Relaxed surfaces of YWO4 (Cmmm)

Miller indices refer to the conventional cell with roughly a = 6.9 Å, b = 7.1 Å, c = 3.3 Å. A slab's termination, or an adsorbate's site, needn't be the most stable one. Unless it was free, the lattice is the bulk crystal's, which may come from another functional.

A (010) slab with H added as an adsorbate (HO32W8Y8, net moment 1 μB), relaxed in r2SCAN+U with the first 14 atoms held:
49
Lattice="6.6158 0 0 0 6.79 0 0 0 28.2314" pbc="T T F"
O 3.305 0.12 6.336
O 6.606 6.678 6.336
W 1.648 0.004 7.431
W 4.955 0.004 7.427
O 1.466 1.934 7.536
O 5.137 1.935 7.548
O 1.829 4.864 7.535
O 4.774 4.863 7.547
Y 3.302 3.136 7.85
Y 6.61 3.663 7.851
O 3.295 0.239 8.76
O 0.001 6.557 8.76
O 3.302 3.279 9.994
O 6.609 3.519 9.994
Y 3.3 0.142 10.954
Y 6.611 6.65 10.957
O 1.533 1.517 11.127
O 5.071 1.514 11.13
O 1.763 5.277 11.134
O 4.838 5.28 11.139
W 1.64 3.397 11.26
W 4.96 3.397 11.253
O 3.303 3.296 12.44
O 6.607 3.486 12.454
O 3.306 0.096 13.28
O 6.601 6.708 13.274
W 1.645 6.788 14.467
W 4.951 6.788 14.461
O 1.539 1.877 14.575
O 5.065 1.876 14.617
O 1.754 4.899 14.556
O 4.851 4.902 14.59
Y 3.299 3.272 14.717
Y 0.004 3.522 14.837
O 3.293 0.085 15.745
O 6.614 6.655 15.709
O 3.362 3.114 16.942
O 6.455 3.741 17.011
Y 6.571 6.422 17.828
Y 3.27 0.258 17.899
O 1.391 1.429 18.104
O 5.152 1.425 18.175
W 1.638 3.345 18.154
O 1.814 5.279 18.207
W 4.821 3.351 18.256
O 4.704 5.304 18.31
O 3.293 3.076 19.369
O 6.55 3.505 19.449
H 6.614 3.286 20.381

A (010) slab with H added as an adsorbate (HO32W8Y8, net moment 1 μB), relaxed in r2SCAN+U with the first 14 atoms held:
49
Lattice="6.6158 0 0 0 6.79 0 0 0 28.2314" pbc="T T F"
O 3.305 0.12 6.336
O 6.606 6.678 6.336
W 1.648 0.004 7.431
W 4.955 0.004 7.427
O 1.466 1.934 7.536
O 5.137 1.935 7.548
O 1.829 4.864 7.535
O 4.774 4.863 7.547
Y 3.302 3.136 7.85
Y 6.61 3.663 7.851
O 3.295 0.239 8.76
O 0.001 6.557 8.76
O 3.302 3.279 9.994
O 6.609 3.519 9.994
Y 3.3 0.149 10.948
Y 6.61 6.647 10.948
O 1.528 1.517 11.132
O 5.075 1.516 11.13
O 1.764 5.278 11.134
O 4.835 5.279 11.133
W 1.65 3.397 11.266
W 4.958 3.397 11.258
O 3.305 3.292 12.451
O 6.608 3.495 12.458
O 3.318 0.104 13.26
O 6.58 6.696 13.263
W 1.632 0.004 14.448
W 4.944 0.002 14.443
O 1.763 4.905 14.547
O 1.521 1.888 14.562
O 5.076 1.879 14.64
O 4.841 4.908 14.621
Y 3.298 3.255 14.786
Y 6.609 3.553 14.799
O 3.265 0.093 15.687
O 0.016 6.674 15.704
O 3.242 2.938 16.968
O 0.126 3.899 17.024
Y 3.328 0.516 17.775
Y 6.572 6.482 17.848
O 5.206 1.513 18.129
O 4.662 5.373 18.073
O 1.382 1.362 18.25
W 1.582 3.288 18.317
W 4.917 3.472 18.339
O 1.867 5.475 18.598
O 3.309 3.321 19.399
O 6.441 3.548 19.446
H 2.113 5.435 19.532

A (010) slab with H added as an adsorbate (HO32W8Y8, net moment 1 μB), relaxed in r2SCAN+U with the first 14 atoms held:
49
Lattice="6.6158 0 0 0 6.79 0 0 0 28.2314" pbc="T T F"
O 3.305 0.12 6.336
O 6.606 6.678 6.336
W 1.648 0.004 7.431
W 4.955 0.004 7.427
O 1.466 1.934 7.536
O 5.137 1.935 7.548
O 1.829 4.864 7.535
O 4.774 4.863 7.547
Y 3.302 3.136 7.85
Y 6.61 3.663 7.851
O 3.295 0.239 8.76
O 0.001 6.557 8.76
O 3.302 3.279 9.994
O 6.609 3.519 9.994
Y 3.3 0.149 10.955
Y 6.612 6.651 10.96
O 1.532 1.518 11.125
O 5.073 1.516 11.132
O 1.766 5.28 11.131
O 4.837 5.281 11.138
W 1.641 3.399 11.257
W 4.961 3.399 11.254
O 3.301 3.297 12.437
O 6.609 3.494 12.452
O 3.305 0.107 13.289
O 6.614 6.707 13.278
W 1.652 6.785 14.474
W 4.958 6.785 14.47
O 1.53 1.876 14.596
O 5.079 1.876 14.624
O 1.768 4.899 14.563
O 4.844 4.902 14.575
Y 3.3 3.25 14.71
Y 0.006 3.534 14.832
O 6.611 6.634 15.709
O 3.304 0.099 15.76
O 3.39 3.177 16.931
O 6.472 3.761 17.015
Y 6.594 6.395 17.823
Y 3.293 0.264 17.928
O 1.403 1.422 18.055
O 5.185 1.421 18.122
W 1.664 3.334 18.156
W 4.846 3.345 18.248
O 1.841 5.267 18.244
O 4.725 5.294 18.355
O 3.315 2.957 19.343
O 6.577 3.475 19.449
H 0.025 3.296 20.389

A (010) slab with H added as an adsorbate (HO32W8Y8, net moment 1 μB), relaxed in r2SCAN+U with the first 14 atoms held:
49
Lattice="6.6158 0 0 0 6.79 0 0 0 28.2314" pbc="T T F"
O 3.305 0.12 6.336
O 6.606 6.678 6.336
W 1.648 0.004 7.431
W 4.955 0.004 7.427
O 1.466 1.934 7.536
O 5.137 1.935 7.548
O 1.829 4.864 7.535
O 4.774 4.863 7.547
Y 3.302 3.136 7.85
Y 6.61 3.663 7.851
O 3.295 0.239 8.76
O 0.001 6.557 8.76
O 3.302 3.279 9.994
O 6.609 3.519 9.994
Y 3.301 0.146 10.96
Y 6.61 6.65 10.963
O 1.531 1.517 11.128
O 5.072 1.516 11.132
O 1.765 5.279 11.131
O 4.838 5.279 11.135
W 1.642 3.398 11.252
W 4.96 3.398 11.254
O 3.3 3.299 12.436
O 6.611 3.49 12.45
O 3.289 0.109 13.287
O 0.006 6.701 13.282
W 1.645 6.786 14.481
W 4.954 6.786 14.481
O 1.523 1.88 14.63
O 5.08 1.882 14.593
O 1.766 4.901 14.601
O 4.837 4.898 14.563
Y 3.301 3.24 14.708
Y 6.608 3.544 14.809
O 3.318 0.107 15.739
O 6.593 6.642 15.721
O 3.356 3.248 16.933
O 6.566 3.59 17.024
Y 3.267 0.163 17.917
Y 0.004 6.56 17.885
O 1.478 1.368 18.183
O 5.096 1.466 18.231
W 1.671 3.366 18.24
W 4.845 3.372 18.242
O 1.776 5.379 18.243
O 4.806 5.297 18.295
O 3.28 3.22 19.391
O 6.541 3.504 19.51
H 6.542 3.153 20.403
